Relaxed structures: Pm-3m ScPt3(110) on Pnma GdScO3(001)

2 cells of ScPt3(110) on 1 of GdScO3(001), with [1-10] along [100]; the film is strained by +2.1% and −0.5% in the plane and −0.3% along its normal. The learned potential PET-MAD placed the film on the substrate, for up to three pairs of terminations. DFT then relaxed up to 6 Å on each side of the interface, with the rest of the substrate held and the rest of the film rigid, and the same atoms of each slab alone.

The interface (14 Gd, 42 O, 30 Pt and 24 Sc atoms), relaxed in r2SCAN+rVV10:
110
Lattice="5.7402 0 0 0 7.9097 0 0 0 46.08" pbc="T T F"
O 2.095 0.186 7.002
O 2.091 3.765 6.997
O 0.332 5.931 7.257
Gd 3.09 1.98 7.728
Sc 0.225 3.996 7.773
Gd 2.606 5.934 7.777
Sc 0.225 7.867 7.778
O 5.368 1.976 8.048
O 4.079 4.5 8.841
O 4.083 7.359 8.843
O 1.089 4.39 9.53
O 1.095 7.461 9.528
O 2.531 1.977 9.798
Gd 5.375 5.927 10.31
Sc 2.909 3.97 10.471
Sc 2.911 7.892 10.472
Gd 0.374 1.979 10.584
O 3.208 5.932 11.176
O 4.622 0.579 11.515
O 4.623 3.38 11.514
O 1.757 0.512 12.129
O 1.757 3.443 12.129
O 0.299 5.932 12.49
Gd 3.228 1.977 13.07
Sc 0 0 13.17
Sc 0 3.955 13.17
Gd 2.512 5.932 13.269
O 5.441 1.977 13.85
O 3.983 4.467 14.211
O 3.983 7.398 14.211
O 1.113 4.467 14.855
O 1.113 7.398 14.855
O 2.571 1.977 15.215
Gd 5.382 5.932 15.796
Sc 2.87 0 15.896
Sc 2.87 3.955 15.896
Gd 0.358 1.977 15.995
O 3.169 5.932 16.576
O 4.627 0.512 16.936
O 4.627 3.443 16.936
O 1.757 0.512 17.58
O 1.757 3.443 17.58
O 0.299 5.932 17.941
Gd 3.228 1.977 18.522
Sc 0 0 18.621
Sc 0 3.955 18.621
Gd 2.512 5.932 18.721
O 5.441 1.977 19.301
O 3.983 4.467 19.662
O 3.983 7.398 19.662
O 1.178 4.475 20.27
O 1.178 7.39 20.27
O 2.588 1.978 20.723
Gd 5.375 5.933 21.228
Sc 2.882 0.006 21.349
Sc 2.882 3.949 21.349
Gd 0.361 1.978 21.448
O 3.133 5.933 22.043
O 4.814 0.231 22.127
O 4.814 3.725 22.127
O 1.766 0.496 23.126
O 1.765 3.46 23.125
O 0.317 5.933 23.54
Sc 5.611 0.032 23.923
Sc 5.611 3.925 23.923
Gd 2.51 5.935 24.127
O 5.155 1.978 24.199
Gd 2.911 1.979 24.423
O 3.802 4.241 24.901
O 3.802 7.627 24.902
Sc 4.12 4.056 26.825
Sc 4.12 7.819 26.825
Pt 1.197 3.978 26.869
Pt 1.198 7.898 26.869
Pt 2.708 1.983 27.919
Pt 5.522 1.984 28.05
Pt 2.641 5.938 28.091
Pt 5.543 5.938 28.121
Pt 4.08 0.019 29.538
Pt 4.08 3.949 29.538
Sc 1.218 0.039 29.555
Sc 1.218 3.928 29.555
Pt 2.655 1.984 30.919
Pt 5.507 1.984 30.933
Pt 2.659 5.939 30.931
Pt 5.516 5.939 30.938
Pt 1.217 0.006 32.315
Sc 4.087 0.006 32.315
Pt 1.217 3.961 32.315
Sc 4.087 3.961 32.315
Pt 2.652 1.984 33.717
Pt 5.522 1.984 33.717
Pt 2.652 5.939 33.717
Pt 5.522 5.939 33.717
Sc 1.22 0.007 35.097
Pt 4.087 0.007 35.092
Sc 1.22 3.961 35.097
Pt 4.087 3.962 35.092
Pt 2.65 1.984 36.456
Pt 5.53 1.985 36.454
Pt 2.65 5.939 36.456
Pt 5.53 5.94 36.454
Pt 1.222 0.01 37.862
Sc 4.095 0.009 37.931
Pt 1.222 3.965 37.862
Sc 4.095 3.964 37.931
Pt 2.702 1.987 39.161
Pt 5.492 1.986 39.161
Pt 2.702 5.942 39.161
Pt 5.492 5.941 39.161

The strained slab of Pm-3m ScPt3(110) alone (30 Pt and 10 Sc atoms), relaxed in r2SCAN+rVV10:
40
Lattice="5.7402 0 0 0 7.9097 0 0 0 25.6" pbc="T T F"
Sc 4.089 0.008 6.633
Sc 4.09 3.963 6.633
Pt 1.22 0.008 6.754
Pt 1.22 3.962 6.754
Pt 2.69 1.985 7.832
Pt 5.489 1.985 7.83
Pt 2.691 5.94 7.832
Pt 5.489 5.94 7.831
Pt 4.09 0.007 9.302
Pt 4.09 3.962 9.302
Sc 1.22 0.007 9.354
Sc 1.219 3.961 9.354
Pt 2.666 1.984 10.724
Pt 5.513 1.984 10.724
Pt 2.666 5.939 10.724
Pt 5.513 5.939 10.724
Pt 1.219 0.007 12.113
Sc 4.089 0.007 12.113
Pt 1.219 3.961 12.113
Sc 4.089 3.961 12.113
Pt 2.654 1.984 13.514
Pt 5.524 1.984 13.514
Pt 2.654 5.939 13.514
Pt 5.524 5.939 13.514
Sc 1.222 0.007 14.894
Pt 4.09 0.008 14.89
Sc 1.222 3.962 14.894
Pt 4.09 3.963 14.89
Pt 2.653 1.985 16.253
Pt 5.533 1.985 16.251
Pt 2.653 5.94 16.253
Pt 5.533 5.94 16.251
Pt 1.224 0.01 17.659
Sc 4.098 0.009 17.728
Pt 1.224 3.965 17.659
Sc 4.098 3.964 17.728
Pt 2.704 1.988 18.958
Pt 5.494 1.986 18.958
Pt 2.704 5.942 18.958
Pt 5.494 5.941 18.958

The interface (14 Gd, 42 O, 30 Pt and 24 Sc atoms), relaxed in r2SCAN+rVV10:
110
Lattice="5.7402 0 0 0 7.9097 0 0 0 46.08" pbc="T T F"
O 2.095 0.186 7.01
O 2.091 3.765 7.004
O 0.332 5.931 7.264
Gd 3.09 1.98 7.736
Sc 0.225 3.996 7.78
Gd 2.606 5.934 7.784
Sc 0.225 7.867 7.786
O 5.368 1.976 8.056
O 4.079 4.5 8.849
O 4.083 7.359 8.851
O 1.089 4.39 9.538
O 1.095 7.461 9.536
O 2.531 1.977 9.806
Gd 5.375 5.927 10.317
Sc 2.909 3.97 10.479
Sc 2.911 7.892 10.479
Gd 0.374 1.979 10.592
O 3.208 5.932 11.184
O 4.622 0.579 11.522
O 4.623 3.38 11.521
O 1.757 0.512 12.136
O 1.757 3.443 12.136
O 0.299 5.932 12.497
Gd 3.228 1.977 13.078
Sc 0 0 13.177
Sc 0 3.955 13.177
Gd 2.512 5.932 13.277
O 5.441 1.977 13.857
O 3.983 4.467 14.218
O 3.983 7.398 14.218
O 1.113 4.467 14.862
O 1.113 7.398 14.862
O 2.571 1.977 15.223
Gd 5.382 5.932 15.804
Sc 2.87 0 15.903
Sc 2.87 3.955 15.903
Gd 0.358 1.977 16.003
O 3.169 5.932 16.583
O 4.627 0.512 16.944
O 4.627 3.443 16.944
O 1.757 0.512 17.588
O 1.757 3.443 17.588
O 0.299 5.932 17.949
Gd 3.228 1.977 18.529
Sc 0 0 18.629
Sc 0 3.955 18.629
Gd 2.512 5.932 18.728
O 5.441 1.977 19.309
O 3.983 4.467 19.67
O 3.983 7.398 19.67
O 1.157 4.477 20.285
O 1.157 7.387 20.285
O 2.585 1.977 20.709
Sc 2.872 0.012 21.35
Sc 2.872 3.941 21.349
Gd 5.367 5.932 21.251
Gd 0.368 1.976 21.461
O 3.13 5.931 22.031
O 4.771 0.282 22.189
O 4.771 3.671 22.189
O 1.739 0.508 23.081
O 1.739 3.446 23.081
O 0.302 5.931 23.562
Sc 5.62 0.033 23.97
Sc 5.619 3.92 23.97
Gd 2.502 5.93 24.11
Gd 2.981 1.976 24.358
O 5.264 1.976 24.364
O 3.752 4.212 24.803
O 3.752 7.649 24.801
Pt 1.029 0.011 26.774
Pt 1.029 3.919 26.774
Pt 3.832 3.975 26.81
Pt 3.831 7.868 26.809
Sc 2.433 1.965 28.096
Pt 5.296 1.966 28.13
Sc 2.403 5.92 28.083
Pt 5.332 5.921 28.102
Pt 0.988 3.933 29.531
Pt 3.863 3.943 29.492
Pt 0.988 7.907 29.531
Pt 3.863 7.897 29.491
Pt 2.462 1.965 30.907
Sc 5.313 1.965 30.884
Pt 2.454 5.92 30.893
Sc 5.316 5.92 30.875
Pt 1.035 3.942 32.285
Pt 3.905 3.942 32.285
Pt 1.035 7.897 32.285
Pt 3.905 7.897 32.285
Sc 2.47 1.965 33.686
Pt 5.34 1.965 33.686
Sc 2.47 5.92 33.686
Pt 5.34 5.92 33.686
Pt 1.042 3.943 35.064
Pt 3.9 3.943 35.064
Pt 1.042 7.898 35.064
Pt 3.9 7.898 35.064
Sc 5.339 1.966 36.44
Sc 5.339 5.921 36.44
Pt 2.472 1.967 36.487
Pt 2.472 5.922 36.487
Pt 1.07 3.946 37.954
Pt 3.876 3.946 37.957
Pt 1.07 7.901 37.954
Pt 3.876 7.901 37.957
Pt 5.344 1.966 39.051
Pt 5.344 5.921 39.051
Sc 2.472 1.97 39.157
Sc 2.472 5.924 39.157

The strained slab of Pm-3m ScPt3(110) alone (30 Pt and 10 Sc atoms), relaxed in r2SCAN+rVV10:
40
Lattice="5.7402 0 0 0 7.9097 0 0 0 25.6" pbc="T T F"
Pt 1.098 3.94 6.643
Pt 3.873 3.94 6.643
Pt 1.098 7.895 6.643
Pt 3.873 7.894 6.643
Sc 2.485 1.962 7.88
Pt 5.354 1.962 7.943
Sc 2.484 5.917 7.88
Pt 5.355 5.917 7.943
Pt 1.04 3.939 9.335
Pt 3.928 3.94 9.335
Pt 1.04 7.895 9.335
Pt 3.928 7.894 9.335
Pt 2.483 1.962 10.712
Sc 5.353 1.962 10.709
Pt 2.483 5.917 10.712
Sc 5.354 5.917 10.709
Pt 1.047 3.939 12.086
Pt 3.917 3.939 12.086
Pt 1.047 7.894 12.086
Pt 3.917 7.894 12.086
Sc 2.482 1.962 13.487
Pt 5.352 1.962 13.487
Sc 2.482 5.917 13.487
Pt 5.352 5.917 13.487
Pt 1.054 3.94 14.865
Pt 3.913 3.94 14.865
Pt 1.054 7.895 14.865
Pt 3.913 7.895 14.865
Sc 5.352 1.963 16.241
Sc 5.352 5.918 16.241
Pt 2.485 1.964 16.288
Pt 2.485 5.919 16.288
Pt 1.082 3.943 17.756
Pt 3.888 3.943 17.758
Pt 1.082 7.897 17.756
Pt 3.888 7.898 17.758
Pt 5.357 1.963 18.852
Pt 5.357 5.918 18.852
Sc 2.484 1.966 18.958
Sc 2.484 5.921 18.958
